Relaxed structures: R-3m YOF(0001) on P42/mnm SnO2(100)

5 cells of YOF(0001) on 4 of SnO2(100), with [10-10] along [001]; the film is strained by +0.4% and −2.3% in the plane and +1.1% along its normal. The learned potential PET-MAD placed the film on the substrate, for up to three pairs of terminations. DFT then relaxed up to 6 Å on each side of the interface, with the rest of the substrate held and the rest of the film rigid, and the same atoms of each slab alone.

The strained slab of R-3m YOF(0001) alone (30 F, 30 O and 30 Y atoms), relaxed in r2SCAN+rVV10:
90
Lattice="-6.4097 0 0 -3.2048 -9.5039 0 0 0 32" pbc="T T F"
F -5.988 -8.283 7.161
F -2.783 -6.383 7.161
F -5.988 -4.481 7.16
F -2.783 -2.58 7.161
F -5.988 -0.68 7.16
Y -8.105 -8.283 8.244
Y -4.9 -6.383 8.244
Y -1.695 -4.481 8.244
Y -4.901 -2.581 8.244
Y -1.696 -0.68 8.244
O -3.851 -8.283 8.822
O -7.056 -6.382 8.822
O -3.851 -4.482 8.822
O -7.056 -2.581 8.822
O -3.851 -0.68 8.822
O -8.089 -8.283 10.509
O -4.884 -6.383 10.509
O -1.679 -4.482 10.509
O -4.884 -2.581 10.509
O -1.679 -0.68 10.509
Y -3.832 -8.283 11.085
Y -7.036 -6.382 11.085
Y -3.832 -4.481 11.085
Y -7.037 -2.581 11.085
Y -3.832 -0.68 11.085
F -5.962 -8.283 12.15
F -2.757 -6.382 12.15
F -5.962 -4.482 12.15
F -2.757 -2.581 12.15
F -5.962 -0.68 12.15
F -3.79 -8.282 13.517
F -6.995 -6.381 13.517
F -3.79 -4.481 13.517
F -6.995 -2.58 13.517
F -3.79 -0.679 13.517
Y -5.931 -8.282 14.582
Y -2.727 -6.381 14.582
Y -5.931 -4.481 14.582
Y -2.727 -2.58 14.582
Y -5.931 -0.679 14.582
O -8.082 -8.282 15.152
O -4.878 -6.382 15.152
O -1.673 -4.481 15.152
O -4.878 -2.58 15.152
O -1.673 -0.679 15.152
O -5.926 -8.282 16.87
O -2.721 -6.381 16.87
O -5.926 -4.481 16.87
O -2.721 -2.58 16.87
O -5.926 -0.679 16.87
Y -8.077 -8.282 17.442
Y -4.872 -6.381 17.442
Y -1.667 -4.481 17.442
Y -4.872 -2.58 17.442
Y -1.667 -0.679 17.442
F -3.808 -8.282 18.506
F -7.013 -6.381 18.506
F -3.808 -4.481 18.506
F -7.013 -2.58 18.506
F -3.808 -0.679 18.506
F -8.063 -8.282 19.86
F -4.859 -6.381 19.86
F -1.654 -4.481 19.86
F -4.859 -2.58 19.86
F -1.654 -0.679 19.86
Y -3.784 -8.282 20.936
Y -6.989 -6.381 20.936
Y -3.784 -4.48 20.936
Y -6.989 -2.579 20.936
Y -3.784 -0.679 20.936
O -5.936 -8.282 21.51
O -2.731 -6.381 21.51
O -5.936 -4.481 21.51
O -2.731 -2.58 21.51
O -5.936 -0.679 21.51
O -3.765 -8.282 23.197
O -6.97 -6.382 23.197
O -3.765 -4.481 23.197
O -6.97 -2.58 23.197
O -3.765 -0.679 23.197
Y -5.92 -8.283 23.781
Y -2.715 -6.382 23.781
Y -5.92 -4.481 23.781
Y -2.715 -2.58 23.781
Y -5.92 -0.68 23.781
F -8.037 -8.278 24.864
F -4.832 -6.377 24.864
F -1.627 -4.476 24.864
F -4.832 -2.576 24.864
F -1.627 -0.675 24.864
